Relaxed structures from a DFT study of one Hf atom on free-standing pristine monolayer InSe

They can include metastable forms and reference structures, such as a clean host or a free molecule. Learned potentials proposed many of the starting structures, and made any amorphous part.

A slab (HfIn32Se32), relaxed in r2SCAN+rVV10:
65
Lattice="16.0297 0 0 -8.0149 13.8821 0 0 0 19" pbc="T T F"
Se 2.03 1.229 5.92
Se 14.006 1.235 5.908
Se -3.909 11.512 5.861
Se 3.917 11.513 5.856
Se -2.004 8.083 6.036
Se 2.013 8.084 6.036
Se 0.003 11.554 5.986
Se 8.019 11.59 5.982
Se 6.028 1.202 6.053
Se 10.009 1.201 6.055
Se 0.004 4.639 6.062
Se 4.055 4.692 6.107
Se 8.019 4.697 6.102
Se 11.984 4.693 6.109
Se 6.117 8.211 6.285
Se 9.922 8.214 6.288
In -5.901 12.739 7.098
In 5.907 12.746 7.088
In 0.001 2.281 7.233
In -2.006 12.714 7.235
In 2.014 12.713 7.234
In 3.99 2.335 7.278
In 12.049 2.335 7.278
In 8.018 2.374 7.345
In -1.996 5.801 7.344
In 2.005 5.8 7.344
In -3.961 9.305 7.336
In 0.004 9.252 7.293
In 3.971 9.306 7.332
In 6.044 5.846 7.432
In 9.994 5.847 7.433
In 8.017 9.511 7.681
In -5.964 12.397 9.844
In 5.972 12.411 9.835
In -0.004 2.303 10.032
In -1.979 12.713 10.019
In 1.993 12.71 10.017
In 4.052 2.302 10.08
In 11.993 2.297 10.081
In 8.019 2.381 10.133
In -1.997 5.768 10.128
In 2.008 5.769 10.127
In 0.004 9.234 10.086
In -3.953 9.254 10.129
In 3.966 9.258 10.125
In 6.049 5.871 10.213
In 9.991 5.87 10.214
In 8.023 9.915 10.588
Se 10.019 1.132 11.35
Se -3.934 11.593 11.344
Se 0.007 11.569 11.322
Se 3.951 11.597 11.341
Se 1.931 1.018 11.383
Se 14.104 1.026 11.412
Se 6.021 1.133 11.354
Se 0.006 4.555 11.379
Se 4.005 4.593 11.399
Se 12.034 4.591 11.397
Se -1.968 8.07 11.408
Se 1.981 8.073 11.404
Se 6.015 8.222 11.413
Se 10.026 8.221 11.417
Se 8.02 4.651 11.491
Hf 8.014 13.039 11.729
Se 7.996 11.094 13.144

A slab (HfIn32Se32), relaxed in r2SCAN+rVV10:
65
Lattice="16.0297 0 0 -8.0149 13.8821 0 0 0 19" pbc="T T F"
Se 6.121 1.139 5.807
Se 4.038 4.731 5.838
Se 2.077 1.244 5.936
Se -3.999 11.565 5.942
Se 10.077 1.148 5.982
Se 8.073 4.631 5.974
Se 12.077 4.614 6.011
Se -1.995 8.071 6.027
Se 1.999 8.1 5.965
Se 6.043 8.15 5.991
Se 10.051 8.086 6.01
Se 0.008 11.555 5.975
Se 4.002 11.561 5.971
Se 8.068 11.596 5.974
Se 0.046 4.541 6.118
Se 14.168 1.157 6.205
In 4.172 2.397 7.125
In 8.023 2.29 7.209
In 12.072 2.296 7.249
In 6.025 5.787 7.188
In 3.991 9.246 7.245
In 8.06 9.298 7.223
In 6.033 12.649 7.238
In 1.999 12.717 7.248
In -5.937 12.842 7.222
In -2.005 12.773 7.182
In -1.945 5.756 7.311
In 2.066 5.784 7.256
In 10.064 5.766 7.276
In -3.982 9.287 7.268
In 0.014 9.25 7.267
In 0.201 2.276 7.585
In 3.898 2.359 9.907
In 7.916 2.297 10.004
In 11.842 2.382 10.019
In 6.012 5.745 9.967
In 8.018 9.099 10.011
In 3.935 9.205 10.035
In 5.812 12.468 10.007
In 1.888 12.711 10.034
In -2.128 12.785 9.972
In -6.181 13.118 10.003
In -1.925 5.714 10.09
In 2.04 5.813 10.052
In 10.066 5.76 10.067
In -4.047 9.338 10.053
In -0.043 9.256 10.051
In 1.073 2.225 10.344
Se 13.966 1.01 11.201
Se -4.205 11.73 11.227
Se 9.937 1.142 11.327
Se 5.877 1.199 11.263
Se 0.108 4.583 11.34
Se 4.06 4.644 11.29
Se 8.02 4.615 11.274
Se -2.052 8.099 11.308
Se 5.978 8.052 11.274
Se 10.03 8.082 11.346
Se -0.145 11.598 11.283
Se 12.059 4.597 11.391
Se 1.955 8.109 11.353
Se 3.827 11.495 11.371
Se 7.744 11.32 11.594
Hf 7.946 13.789 12.181
Se 1.403 1.491 13.193

A slab (HfIn32Se32), relaxed in r2SCAN+rVV10:
65
Lattice="16.0297 0 0 -8.0149 13.8821 0 0 0 19" pbc="T T F"
Se 14.084 1.191 5.481
Se 9.944 1.142 6.216
Se 3.956 11.513 6.217
Se 12.02 4.713 6.289
Se 8.087 11.526 6.29
Se 4.003 4.626 6.448
Se 0.017 11.579 6.435
Se 2.006 1.127 6.463
Se 6.01 1.185 6.471
Se -0.026 4.646 6.462
Se 8.018 4.644 6.455
Se -1.985 8.102 6.453
Se 2.027 8.084 6.471
Se 6.026 8.094 6.456
Se 10.023 8.102 6.528
Se -3.996 11.585 6.453
In 12.195 2.195 7.188
In 5.993 12.937 7.189
In -0.258 2.166 7.344
In 2.087 12.775 7.585
In 3.985 2.317 7.723
In 8.087 2.302 7.675
In 10.065 5.74 7.713
In -2.061 5.771 7.704
In 1.994 5.764 7.722
In 6.008 5.784 7.727
In -3.972 9.276 7.73
In 0.018 9.271 7.708
In 4.032 9.324 7.675
In 7.998 9.319 7.713
In -6.052 12.684 7.705
In -1.981 12.735 7.708
In 13.897 1.08 9.173
In 2.211 12.846 10.387
In 4.016 2.343 10.502
In 8.119 2.35 10.469
In -2.076 5.849 10.507
In 2.032 5.779 10.501
In 6.005 5.782 10.514
In 10.042 5.765 10.501
In -3.942 9.294 10.509
In 0.07 9.319 10.483
In 4.09 9.328 10.47
In 8.009 9.287 10.502
In -5.993 12.634 10.508
In -1.914 12.755 10.484
In 12.481 2.396 11.384
In 6.31 13.084 11.385
Hf -0.51 2.02 11.544
Se 1.921 1.135 11.706
Se 6.068 1.201 11.737
Se -0.062 4.568 11.704
Se 2.069 8.126 11.737
Se 10.042 8.113 11.706
Se 0.178 11.672 11.681
Se 10.14 1.218 11.788
Se 3.997 4.622 11.824
Se 8.023 4.639 11.778
Se 6.023 8.101 11.778
Se -1.923 8.163 11.783
Se -3.912 11.608 11.784
Se 4.119 11.645 11.788
Se 12.017 4.902 12.037
Se 8.248 11.429 12.038
Se 14.257 1.292 13.519

A slab (HfIn32Se32, net moment 2 μB), relaxed in r2SCAN+rVV10:
65
Lattice="16.0297 0 0 -8.0149 13.8821 0 0 0 19" pbc="T T F"
Se 11.915 4.569 5.837
Se -2.046 8.168 5.805
Se -0.114 4.615 5.935
Se 2.001 8.073 5.941
Se 6.018 1.122 5.969
Se 10.018 1.118 5.963
Se 3.954 4.625 5.972
Se 7.953 4.595 5.989
Se 6.002 8.099 6.008
Se 9.984 8.113 5.973
Se 0.006 11.549 5.974
Se -4.032 11.59 5.98
Se 4.025 11.557 6.025
Se 7.997 11.589 6.01
Se 14.077 1.207 6.118
Se 1.93 1.246 6.207
In -2.16 5.852 7.124
In 4.061 2.338 7.237
In 8.029 2.269 7.243
In 1.865 5.756 7.22
In 5.948 5.768 7.22
In 10.007 5.762 7.187
In -3.993 9.24 7.207
In -0.043 9.195 7.18
In -6.023 12.742 7.249
In -1.997 12.692 7.247
In 11.99 2.335 7.255
In 3.965 9.228 7.267
In 8.005 9.27 7.275
In 1.999 12.707 7.266
In 6.005 12.757 7.31
In -0.07 2.475 7.585
In -1.991 5.634 9.906
In 4.33 2.236 10.005
In 8.094 2.242 10.033
In 1.747 5.406 10.001
In 6.141 5.831 10.008
In 10.05 5.771 9.966
In -3.946 9.144 10.003
In 0.008 9.084 9.97
In -5.982 12.499 10.019
In -1.936 12.599 10.033
In 2.022 12.655 10.05
In 11.979 2.297 10.051
In 3.953 9.146 10.051
In 8.01 9.275 10.066
In 6.03 12.794 10.09
In -0.46 3.255 10.344
Se 2.162 1.142 11.198
Se 1.96 7.812 11.225
Se 14.009 1.239 11.339
Se 8.067 4.588 11.271
Se 11.98 4.631 11.289
Se -1.975 7.927 11.262
Se 6.017 8.081 11.344
Se 10.025 8.075 11.273
Se 0.045 11.395 11.281
Se -3.955 11.471 11.327
Se 4.028 11.492 11.307
Se 6.165 1.004 11.369
Se 10.032 1.076 11.353
Se 8.019 11.581 11.391
Se 4.352 4.484 11.592
Hf 2.115 3.42 12.179
Se 0.008 3.897 13.195

A slab (HfIn32Se32, net moment 2 μB), relaxed in r2SCAN+rVV10:
65
Lattice="16.0297 0 0 -8.0149 13.8821 0 0 0 19" pbc="T T F"
Se 0.066 4.99 6.129
Se 2.163 1.151 6.241
Se -3.845 11.547 6.433
Se 6.134 1.184 6.549
Se 14.13 1.217 6.478
Se 4.083 4.699 6.531
Se 8.052 4.657 6.615
Se 10.036 8.12 6.62
Se -1.943 8.196 6.567
Se 7.982 11.654 6.648
Se 12.058 4.602 6.653
Se 5.993 8.185 6.721
Se 2.145 8.319 6.662
Se 0.186 11.634 6.679
Se 10.121 1.142 6.822
Se 4.37 11.83 7.241
In 0.202 2.623 7.302
In -5.882 12.745 7.577
In 4.032 2.317 7.666
In -1.891 5.827 7.723
In 2.015 5.885 7.684
In -3.967 9.302 7.835
In -1.921 12.745 7.806
In 12.237 2.282 7.939
In 8.064 2.361 7.928
In 6.054 5.824 7.897
In 10.059 5.799 7.898
In 0.049 9.314 7.911
In 8.056 9.347 7.876
In 4.093 9.385 8.117
In 2.105 12.745 8.146
In 6.534 13.215 8.411
In -0.224 2.553 10.008
In -5.833 12.591 10.355
In 3.95 2.31 10.457
In 1.907 5.69 10.463
In -1.987 5.761 10.527
In -4.036 9.233 10.625
In -2.066 12.709 10.589
In 7.987 2.3 10.705
In 10.028 5.709 10.679
In 6.011 5.763 10.687
In -0.067 9.218 10.7
In 7.992 9.194 10.656
In 12.267 2.139 10.782
In 3.825 9.071 10.878
In 1.763 12.637 10.914
Hf 15.271 0.079 11.28
In 5.106 12.238 11.435
Se 1.754 1.066 11.58
Se -0.028 4.513 11.756
Se 3.916 4.569 11.799
Se 5.877 1.15 11.856
Se 12.096 4.561 11.863
Se -2.077 8.016 11.894
Se 10.015 8.051 11.92
Se -4.014 11.551 11.903
Se 8.266 11.559 11.886
Se 10.009 1.165 11.976
Se 8.002 4.611 11.988
Se 1.808 7.841 11.973
Se 6.007 8.072 12.025
Se -0.27 11.495 12.062
Se 3.214 11.058 12.588
Se 13.613 0.996 12.871

A slab (HfIn32Se32), relaxed in r2SCAN+rVV10:
65
Lattice="16.0297 0 0 -8.0149 13.8821 0 0 0 19" pbc="T T F"
Se -3.665 11.452 6.138
Se 2.074 1.308 6.25
Se 0.059 4.786 6.443
Se 6.106 1.195 6.539
Se 8.118 11.636 6.484
Se 12.048 4.638 6.629
Se 4.089 4.726 6.559
Se 8.057 4.652 6.624
Se -1.892 8.108 6.575
Se 10.083 1.106 6.728
Se 14.085 1.094 6.666
Se 10.012 8.146 6.66
Se 2.151 8.233 6.686
Se 0.258 11.587 6.669
Se 6.047 8.2 6.83
Se 4.408 11.756 7.237
In -5.646 12.756 7.31
In 0.084 2.425 7.594
In 4.018 2.34 7.677
In -3.918 9.338 7.731
In -1.915 12.692 7.69
In -1.945 5.803 7.844
In 2.059 5.854 7.814
In 8.067 2.338 7.904
In 12.119 2.311 7.887
In 6.073 5.809 7.937
In 10.049 5.818 7.908
In 0.073 9.275 7.918
In 8.093 9.463 7.942
In 2.157 12.741 8.122
In 4.072 9.34 8.153
In 6.686 12.93 8.417
In -5.92 12.431 10.017
In -0.022 2.553 10.372
In 3.969 2.268 10.469
In -4.024 9.289 10.534
In -2.139 12.696 10.469
In -2.04 5.779 10.635
In 1.958 5.75 10.597
In 7.993 2.33 10.694
In 11.956 2.333 10.665
In 5.982 5.769 10.714
In 9.956 5.837 10.689
In -0.068 9.223 10.707
In 7.978 9.552 10.783
In 3.812 9.103 10.921
In 1.748 12.666 10.883
Hf 7.693 13.195 11.281
In 5.121 12.211 11.445
Se 1.793 0.996 11.602
Se 5.912 1.112 11.808
Se -4.127 11.611 11.762
Se 14.147 1.4 11.892
Se 3.93 4.519 11.865
Se -0.018 4.65 11.916
Se 11.977 4.655 11.931
Se -2.115 8.086 11.901
Se 9.993 8.203 11.871
Se 9.992 1.172 12.032
Se 7.992 4.63 11.996
Se 6.01 8.089 11.982
Se -0.325 11.535 11.977
Se 1.806 7.913 12.069
Se 3.163 11.144 12.596
Se 7.649 11.294 12.862

A slab (HfIn32Se32), relaxed in r2SCAN+rVV10:
65
Lattice="16.0297 0 0 -8.0149 13.8821 0 0 0 19" pbc="T T F"
Se -3.735 11.329 6.131
Se 7.921 11.433 6.248
Se 3.901 11.439 6.438
Se 1.996 1.035 6.481
Se 10.033 7.997 6.532
Se 10.021 1.128 6.622
Se 8.014 4.579 6.617
Se 5.967 7.979 6.554
Se 0.047 11.466 6.57
Se 5.967 1.137 6.653
Se 14.112 1.139 6.665
Se 12.097 4.597 6.72
Se -1.89 7.864 6.663
Se 1.961 7.905 6.678
Se 3.936 4.546 6.825
Se 0.039 4.184 7.234
In -5.852 12.395 7.303
In 5.956 12.598 7.591
In -3.934 9.193 7.684
In 7.998 9.232 7.672
In -2.03 12.605 7.725
In 3.975 9.173 7.809
In 2.017 12.665 7.839
In 3.868 2.142 7.936
In 12.071 2.232 7.879
In 8.001 2.27 7.901
In 6.021 5.718 7.931
In 10.023 5.726 7.897
In 0.02 9.181 7.912
In -1.942 5.642 8.116
In 1.961 5.687 8.146
In 0.161 1.624 8.419
In -5.705 12.796 10.009
In 5.791 12.629 10.368
In 8.033 9.309 10.463
In -4.05 9.384 10.463
In -2.042 12.72 10.528
In 4.014 9.314 10.592
In 1.989 12.758 10.63
In 7.935 2.341 10.682
In 11.967 2.365 10.657
In 6.005 5.815 10.708
In 9.99 5.794 10.687
In -0.007 9.328 10.701
In 3.725 2.185 10.778
In -2.083 6.03 10.876
In 2.037 6.033 10.914
Hf 0.438 0.618 11.284
In 0.016 3.34 11.433
Se 8.049 11.83 11.595
Se 10.006 8.204 11.801
Se -4.104 11.648 11.756
Se 13.88 0.939 11.879
Se 5.905 1.124 11.864
Se 9.97 1.182 11.925
Se 6.064 8.217 11.859
Se 3.979 11.576 11.912
Se -0.046 11.669 11.896
Se 4.009 4.628 11.972
Se 7.998 4.645 11.99
Se 11.991 4.643 12.027
Se -2.138 8.392 11.97
Se 2.065 8.363 12.065
Se -0.058 5.567 12.587
Se 2.058 1.608 12.869

A slab (HfIn32Se32), relaxed in r2SCAN+rVV10:
65
Lattice="16.0297 0 0 -8.0149 13.8821 0 0 0 19" pbc="T T F"
Se 2.398 1.324 6.084
Se 6.264 1.112 6.841
Se 0.028 4.821 6.877
Se 4.066 4.782 6.915
Se 7.992 11.388 6.905
Se 8.126 4.593 7.021
Se 1.994 8.167 7.012
Se 0.009 11.57 7.049
Se 10.193 1.121 7.055
Se 12.158 4.542 7.149
Se 10.052 8.021 7.096
Se -2.033 8.125 7.118
Se 6.08 8.111 7.106
Se 4.003 11.533 7.103
Se -4.161 11.665 7.106
Se 14.338 0.985 7.847
In 4.127 2.284 7.801
In 0.8 2.486 7.858
In -6.241 13.19 7.973
In -2.046 12.752 8.223
In 8.139 2.273 8.281
In 6.1 5.757 8.271
In 2.035 5.854 8.25
In 4.014 9.194 8.336
In -4.055 9.33 8.337
In -0.007 9.278 8.344
In 10.105 5.714 8.364
In -1.918 5.791 8.411
In 8.106 9.236 8.406
In 2.003 12.715 8.362
In 12.072 2.28 8.489
In 6.1 12.267 8.459
Hf -0.019 0.715 9.978
In 3.924 2.321 10.611
In -0.43 3.328 10.837
In 6.021 5.684 11.037
In -2.164 12.766 10.998
In 7.997 2.252 11.074
In 1.991 5.887 11.066
In 3.958 9.179 11.115
In -4.14 9.315 11.109
In -0.052 9.326 11.132
In 1.933 12.708 11.148
In 12.024 2.186 11.241
In 10.068 5.659 11.151
In -2.067 6.036 11.232
In 7.987 9.102 11.229
In 6.016 12.206 11.324
In -6.542 12.472 11.264
Se 1.718 1.481 11.795
Se 14.176 0.831 12.073
Se 3.953 4.505 12.139
Se 5.817 1.228 12.172
Se -4.241 11.681 12.279
Se 8.01 4.546 12.372
Se 5.923 7.934 12.377
Se 10.043 7.962 12.432
Se 1.947 8.14 12.411
Se -0.163 11.653 12.358
Se 9.956 1.109 12.475
Se 12.115 4.555 12.452
Se -2.112 8.33 12.471
Se 3.816 11.427 12.489
Se 0.001 5.09 12.644
Se 7.787 11.104 12.916

A slab (HfIn32Se32), relaxed in r2SCAN+rVV10:
65
Lattice="16.0297 0 0 -8.0149 13.8821 0 0 0 19" pbc="T T F"
Se 7.785 11.106 6.085
Se 0.004 5.089 6.355
Se 9.956 1.11 6.525
Se 12.114 4.556 6.547
Se -2.11 8.327 6.529
Se 3.817 11.428 6.513
Se 8.009 4.547 6.629
Se 5.922 7.934 6.625
Se 10.043 7.962 6.567
Se 1.948 8.14 6.59
Se -0.163 11.653 6.644
Se -4.241 11.682 6.72
Se 5.816 1.23 6.829
Se 14.174 0.833 6.925
Se 3.952 4.505 6.861
Se 1.721 1.479 7.211
In 6.015 12.209 7.678
In -6.542 12.47 7.738
In 12.024 2.187 7.759
In 10.068 5.659 7.849
In -2.066 6.033 7.769
In 7.986 9.103 7.769
In 7.997 2.253 7.927
In 1.992 5.887 7.936
In 3.957 9.181 7.887
In -4.139 9.316 7.888
In -0.051 9.325 7.868
In 1.933 12.71 7.853
In 6.02 5.683 7.965
In -2.165 12.768 8.002
In -0.43 3.328 8.163
In 3.925 2.324 8.391
Hf -0.021 0.714 9.024
In 12.071 2.284 10.511
In 6.098 12.268 10.543
In 10.105 5.715 10.637
In -1.921 5.794 10.591
In 8.105 9.238 10.592
In 2.004 12.72 10.639
In 8.139 2.275 10.721
In 6.099 5.758 10.73
In 4.012 9.197 10.666
In -4.056 9.332 10.661
In -0.008 9.28 10.657
In 2.036 5.858 10.752
In -2.048 12.756 10.777
In -6.244 13.191 11.028
In 0.799 2.488 11.141
Se 14.336 0.986 11.155
In 4.127 2.288 11.201
Se 10.193 1.125 11.947
Se 12.156 4.544 11.855
Se 10.052 8.024 11.902
Se -2.035 8.129 11.882
Se 6.079 8.115 11.892
Se 4.002 11.535 11.9
Se -4.163 11.668 11.892
Se 8.125 4.596 11.98
Se 1.993 8.171 11.991
Se 0.008 11.573 11.95
Se 0.028 4.824 12.123
Se 4.066 4.786 12.09
Se 7.991 11.389 12.096
Se 6.263 1.114 12.161
Se 2.397 1.324 12.915

A slab (HfIn32Se32, net moment 2 μB), relaxed in r2SCAN+rVV10:
65
Lattice="16.0297 0 0 -8.0149 13.8821 0 0 0 19" pbc="T T F"
Se 2.423 1.397 5.857
Hf 0.734 0.425 7.273
Se 8.003 4.622 7.508
Se 5.916 1.099 7.582
Se 10.061 1.175 7.602
Se 14.187 1.164 7.603
Se 3.908 4.576 7.581
Se 2.019 8.142 7.593
Se 6.047 8.128 7.602
Se 0.044 11.562 7.593
Se 4.076 11.61 7.622
Se 8.1 11.706 7.6
Se 12.048 4.649 7.65
Se -0.047 4.675 7.656
Se -1.996 8.104 7.678
Se 10.05 8.112 7.651
Se -3.991 11.506 7.657
In 3.444 1.99 8.408
In 7.931 2.305 8.786
In 5.961 5.718 8.785
In 12.023 2.358 8.921
In 1.987 5.83 8.871
In 9.967 5.756 8.868
In 8.053 9.237 8.921
In 0.026 9.271 8.914
In 4.027 9.268 8.871
In -1.974 12.691 8.872
In 2.023 12.738 8.872
In -1.992 5.812 8.982
In -3.978 9.253 8.983
In 6.026 12.734 8.969
In 0.265 2.518 9.16
In -5.705 12.853 9.161
In 3.789 2.188 11.317
In 7.953 2.313 11.566
In 5.979 5.732 11.566
In 12.022 2.289 11.723
In 1.945 5.8 11.664
In 9.973 5.759 11.656
In 0.01 9.261 11.707
In 3.998 9.254 11.655
In 7.992 9.269 11.723
In -2.021 12.668 11.665
In 1.997 12.72 11.655
In -1.982 5.79 11.765
In -3.993 9.272 11.766
In 6.047 12.746 11.767
In -0.063 2.403 11.906
In -5.966 12.626 11.907
Se 5.867 1.192 12.711
Se 3.965 4.486 12.71
Se 9.947 1.167 12.892
Se 7.961 4.597 12.899
Se 11.985 4.622 12.946
Se 5.982 8.032 12.891
Se 9.994 8.07 12.946
Se 4.004 11.568 12.936
Se 1.99 1.149 13.016
Se -1.984 8.11 13.014
Se 2.025 8.106 12.964
Se 0.017 11.585 12.964
Se 13.956 1.144 13.087
Se 0.008 4.742 13.141
Se -3.905 11.52 13.143
Se 7.967 11.515 13.088

A slab (HfIn32Se32), relaxed in r2SCAN+rVV10:
65
Lattice="16.0297 0 0 -8.0149 13.8821 0 0 0 19" pbc="T T F"
Se 3.86 11.395 6.549
Se 8.165 11.391 6.543
Se 2.024 1.146 6.824
Se 9.996 1.146 6.826
Se 6.01 1.168 6.789
Se 3.994 4.619 6.839
Se 8.026 4.618 6.839
Se 0.015 4.736 6.76
Se 12.005 4.736 6.76
Se -2.004 8.129 6.835
Se 1.992 8.103 6.819
Se 10.029 8.101 6.818
Se 6.01 8.084 6.884
Se -4.033 11.609 6.888
Se 0.027 11.61 6.89
Se 14.024 1.444 7.003
In 6.016 12.339 7.738
In 4.032 2.299 8.105
In 7.988 2.299 8.107
In 0.202 2.499 8.108
In 11.817 2.5 8.11
In 6.01 5.75 8.112
In -2.005 5.806 8.098
In 2.004 5.814 8.108
In 10.016 5.814 8.109
In -4.011 9.276 8.109
In 0.002 9.276 8.11
In 3.971 9.254 8.097
In 8.05 9.253 8.095
In -6.154 12.698 8.095
In 2.147 12.7 8.099
In -2.004 12.761 8.114
Hf 14.025 0.631 9.5
In 4.032 2.299 10.893
In 7.988 2.299 10.895
In 0.203 2.5 10.89
In 11.817 2.499 10.892
In 6.009 5.75 10.888
In -2.006 5.806 10.902
In 2.003 5.814 10.892
In 10.015 5.814 10.892
In -4.012 9.276 10.89
In 0.001 9.276 10.891
In 3.969 9.253 10.905
In 8.049 9.254 10.903
In -6.157 12.7 10.901
In 2.144 12.699 10.905
In -2.006 12.761 10.886
In 6.004 12.339 11.262
Se 14.025 1.444 11.997
Se 6.01 8.084 12.116
Se -4.037 11.61 12.11
Se 0.023 11.609 12.113
Se 2.023 1.146 12.174
Se 9.996 1.146 12.176
Se 6.009 1.168 12.211
Se 3.994 4.618 12.161
Se 8.025 4.619 12.162
Se 0.014 4.736 12.24
Se 12.005 4.736 12.24
Se -2.006 8.129 12.165
Se 1.99 8.101 12.182
Se 10.027 8.103 12.181
Se 3.855 11.391 12.457
Se 8.159 11.395 12.451

A slab (HfIn32Se32, net moment 2 μB), relaxed in r2SCAN+rVV10:
65
Lattice="16.0297 0 0 -8.0149 13.8821 0 0 0 19" pbc="T T F"
Se 0.023 5.074 6.4
Se -3.62 11.37 6.405
Se 2.11 1.212 6.475
Se -1.976 8.116 6.706
Se 2.108 8.233 6.724
Se 0.169 11.592 6.723
Se 6.053 1.18 6.807
Se 8.05 4.647 6.774
Se 4.049 4.654 6.806
Se 10.157 1.171 6.925
Se 12.046 4.544 6.869
Se 6.094 8.213 6.923
Se 9.959 8.158 6.866
Se 4.074 11.606 6.947
Se 14.239 1.039 7.314
Se 8.029 11.814 7.295
In 0.375 3.042 7.9
In -5.196 12.689 7.922
In 3.969 2.294 8.046
In -1.971 5.837 7.997
In 2.043 5.937 7.964
In -3.948 9.26 7.996
In 0.034 9.276 8
In -1.855 12.681 7.961
In 8.069 2.342 8.073
In 6.064 5.82 8.073
In 10.032 5.793 8.088
In 4.034 9.27 8.19
In 2.031 12.74 8.19
In 12.095 2.323 8.33
In 8.063 9.321 8.323
Hf 0.519 0.312 8.564
In 5.782 12.576 8.611
In -2.143 12.686 10.747
In -2.015 5.713 10.786
In 1.902 5.693 10.751
In 5.989 5.761 10.849
In -0.054 9.228 10.79
In -4.081 9.286 10.785
In 3.814 2.204 10.876
In 7.982 2.309 10.85
In 9.983 5.766 10.878
In -0.068 1.882 11.011
In 3.922 9.192 10.979
In 1.902 12.684 10.979
In -6.446 12.89 11.014
In 12.017 2.239 11.116
In 7.947 9.289 11.111
In 5.881 12.644 11.423
Se 5.949 1.114 12.006
Se -0.059 4.446 11.967
Se 3.939 4.598 12.007
Se -2.068 8.066 12.009
Se -4.209 11.617 11.957
Se 1.87 7.98 12.096
Se -0.176 11.517 12.095
Se 9.902 1.126 12.23
Se 7.98 4.609 12.152
Se 12.012 4.661 12.156
Se 5.926 8.014 12.229
Se 10.041 8.073 12.156
Se 3.753 11.424 12.386
Se 2.084 1.207 12.541
Se 13.862 1.104 12.588
Se 7.884 11.444 12.6

A slab (HfIn32Se32, net moment 2 μB), relaxed in r2SCAN+rVV10:
65
Lattice="16.0297 0 0 -8.0149 13.8821 0 0 0 19" pbc="T T F"
Se 2.069 1.493 6.317
Se 13.957 1.491 6.317
Se -0.002 4.987 6.702
Se 6.036 1.18 6.939
Se 9.99 1.18 6.939
Se 4.05 4.801 6.864
Se 11.977 4.801 6.863
Se 8.013 4.718 7.007
Se -0.002 11.645 7.02
Se 6.029 8.199 7.132
Se 9.996 8.199 7.133
Se -2.087 8.33 7.053
Se 2.082 8.33 7.054
Se -4.112 11.724 7.09
Se 4.108 11.724 7.09
In -0.002 2.493 7.588
In 3.925 2.416 7.955
In 12.101 2.415 7.955
Se 8.013 11.583 7.975
In -2.02 5.926 8.125
In 2.016 5.926 8.126
In 8.013 2.373 8.217
In -5.929 13.384 8.189
In 5.926 13.383 8.19
In 5.994 5.838 8.303
In 10.032 5.837 8.302
In -0.002 9.351 8.309
In -2.026 12.781 8.28
In 2.023 12.781 8.28
In -4.093 9.433 8.424
In 4.089 9.433 8.424
In 8.012 9.053 8.627
Hf 8.014 13.144 10.236
In -0.002 2.462 10.429
In 3.878 2.164 10.757
In 12.148 2.164 10.757
In -1.998 5.723 10.904
In 1.994 5.723 10.904
In 8.013 2.276 10.993
In 5.971 5.688 11.089
In 10.055 5.687 11.088
In -0.002 9.218 11.094
In -5.558 12.026 11.075
In 5.555 12.026 11.075
In -1.978 12.645 11.077
In 1.975 12.644 11.077
In -3.935 9.125 11.221
In 3.931 9.126 11.221
In 8.013 9.042 11.391
Se 1.746 0.939 11.809
Se 14.28 0.939 11.809
Se -0.002 4.469 12.084
Se 5.905 1.158 12.173
Se 10.12 1.158 12.173
Se 3.91 4.428 12.171
Se 12.116 4.428 12.171
Se 8.013 4.549 12.332
Se -1.923 7.919 12.368
Se 1.919 7.92 12.367
Se -0.002 11.535 12.389
Se 5.903 7.921 12.528
Se 10.123 7.92 12.527
Se 8.014 11.453 12.463
Se -3.67 11.359 12.683
Se 3.667 11.36 12.683

A slab (HfIn32Se32, net moment 2 μB), relaxed in r2SCAN+rVV10:
65
Lattice="16.0297 0 0 -8.0149 13.8821 0 0 0 19" pbc="T T F"
Se 2.085 1.141 5.911
Se 0.002 4.74 5.856
Se 3.914 11.517 5.855
Se 8.074 11.512 5.909
Se 14.051 1.147 5.983
Se -2.014 8.102 6.034
Se 1.994 8.108 5.984
Se -0.005 11.582 6.033
Se 6.094 1.165 6.105
Se 4.055 4.62 6.053
Se 8.08 4.595 6.099
Se 10.057 8.029 6.106
Se 6.046 8.068 6.053
Se -3.993 11.565 6.063
Se 10.173 1.19 6.287
Se 12.075 4.484 6.289
In 0.074 2.401 7.091
In 5.977 12.622 7.089
In 1.992 5.787 7.233
In 4.002 9.27 7.233
In -6.037 12.744 7.231
In 4.018 2.286 7.274
In -1.934 5.797 7.335
In 6.068 5.757 7.341
In -3.987 9.25 7.342
In 0 9.26 7.291
In 8.049 9.267 7.274
In -1.985 12.718 7.341
In 2.031 12.666 7.334
In 8.087 2.312 7.432
In 10.061 5.73 7.432
In 12.251 2.186 7.681
In -0.253 2.518 9.836
In 5.716 12.85 9.834
In 2.001 5.81 10.016
In 3.988 9.252 10.016
In -6.017 12.734 10.03
In 4.017 2.357 10.076
In -1.976 5.827 10.128
In 6.074 5.753 10.13
In 7.987 9.234 10.076
In -4.017 9.265 10.125
In -0.016 9.27 10.084
In -2.011 12.737 10.125
In 1.986 12.689 10.127
In 8.11 2.303 10.213
In 10.08 5.715 10.213
In 12.602 1.984 10.591
Se 3.992 4.647 11.347
Se 0.059 4.672 11.344
Se 2.006 8.102 11.319
Se 5.991 8.11 11.346
Se 4.004 11.504 11.341
Se 10.126 1.097 11.415
Se 1.85 1.163 11.394
Se 5.979 1.173 11.396
Se 12.133 4.572 11.416
Se -2.009 8.141 11.405
Se 9.993 8.126 11.396
Se -4.066 11.608 11.373
Se -0.034 11.56 11.405
Se 7.94 11.705 11.397
Se 8.038 4.62 11.49
Hf 15.303 0.425 11.724
Se 13.619 1.393 13.145
